Relaxed structures: Pnnm CuSe2(101) on I4/mmm PbF4(001)

1 cell of CuSe2(101) on 2 of PbF4(001), with [10-1] along [110]; the film is strained by −2.3% and −3.1% in the plane and +4.3% along its normal. The learned potential PET-MAD placed the film on the substrate, for up to three pairs of terminations. DFT then relaxed up to 6 Å on each side of the interface, with the rest of the substrate held and the rest of the film rigid, and the same atoms of each slab alone.

The interface (8 Cu, 40 F, 10 Pb and 16 Se atoms), relaxed in r2SCAN+rVV10:
74
Lattice="4.2807 4.2807 0 -4.2807 4.2807 0 0 0 44.8" pbc="T T F"
F -0.01 4.284 6.749
F 4.27 4.284 6.749
F -0.007 2.141 8.663
F -2.145 4.276 8.663
Pb -0.004 4.282 8.705
F 2.136 4.276 8.663
Pb 4.277 4.282 8.705
F -0.007 6.421 8.663
F 0.001 0.005 10.675
F -2.139 2.143 10.726
F 2.142 2.143 10.726
F 0.001 4.285 10.675
Pb -2.14 2.14 12.699
F 0 2.14 12.699
Pb 2.14 2.14 12.699
F -2.14 4.281 12.699
F 2.14 4.281 12.699
F 0 6.421 12.699
F 0 0 14.563
F 0 4.281 14.563
F -2.14 2.14 14.68
F 2.14 2.14 14.68
Pb 0 0 16.544
F 0 2.14 16.544
F -2.14 4.281 16.544
Pb 0 4.281 16.544
F 2.14 4.281 16.544
F 0 6.421 16.544
F -2.14 2.14 18.409
F 2.14 2.14 18.409
F 0 0 18.526
F 0 4.281 18.526
Pb -2.14 2.14 20.39
F 0 2.14 20.39
Pb 2.14 2.14 20.39
F -2.14 4.281 20.39
F 2.14 4.281 20.39
F 0 6.421 20.39
F -4.064 4.287 22.205
F -0.005 4.492 22.2
F 2.029 2.104 22.422
F 2.098 6.308 22.423
Pb 0.654 0.667 24.071
Pb 0.668 4.937 24.063
F 0.286 2.764 24.345
F 2.77 4.566 24.349
F -1.518 4.985 24.617
F 0.705 7.053 24.62
F 0.442 0.834 26.206
F 0.826 4.721 26.204
Se -1.78 3.402 27.482
Se -0.879 6.782 27.482
Cu -3.926 4.532 28.125
Cu 0.252 4.635 28.122
Se 1.448 2.49 28.694
Se 2.489 5.728 28.693
Se -3.564 3.999 30.565
Se -0.281 4.997 30.564
Cu 1.839 1.864 31.151
Cu 1.863 6.119 31.152
Se -0.318 2.993 31.745
Se 2.994 3.964 31.748
Se -2.027 5.512 33.675
Se 1.232 6.533 33.68
Cu -0.942 3.383 34.299
Cu -0.895 7.625 34.304
Se 0.19 1.224 34.782
Se 1.221 4.465 34.778
Se -1.531 3.794 36.931
Se -0.484 7.032 36.932
Cu 0.56 0.716 37.203
Cu 0.714 4.837 37.201
Se -1.551 1.698 38.017
Se 1.701 2.731 38.018

The strained slab of Pnnm CuSe2(101) alone (8 Cu and 16 Se atoms), relaxed in r2SCAN+rVV10:
24
Lattice="4.2807 4.2807 0 -4.2807 4.2807 0 0 0 24" pbc="T T F"
Se -1.77 3.54 6.698
Se -0.737 6.788 6.697
Cu -3.881 4.503 7.514
Cu 0.225 4.677 7.514
Se 1.446 2.485 7.787
Se 2.487 5.723 7.788
Se -3.506 4.02 9.927
Se -0.257 5.052 9.927
Cu 1.834 1.923 10.333
Cu 1.927 6.11 10.333
Se -0.294 2.984 11.017
Se 2.989 3.983 11.019
Se -2.016 5.518 12.986
Se 1.242 6.538 12.991
Cu -0.931 3.388 13.61
Cu -0.884 7.63 13.615
Se 0.2 1.23 14.092
Se 1.232 4.471 14.089
Se -1.52 3.8 16.242
Se -0.474 7.037 16.243
Cu 0.571 0.721 16.514
Cu 0.724 4.843 16.512
Se -1.541 1.703 17.327
Se 1.711 2.736 17.329
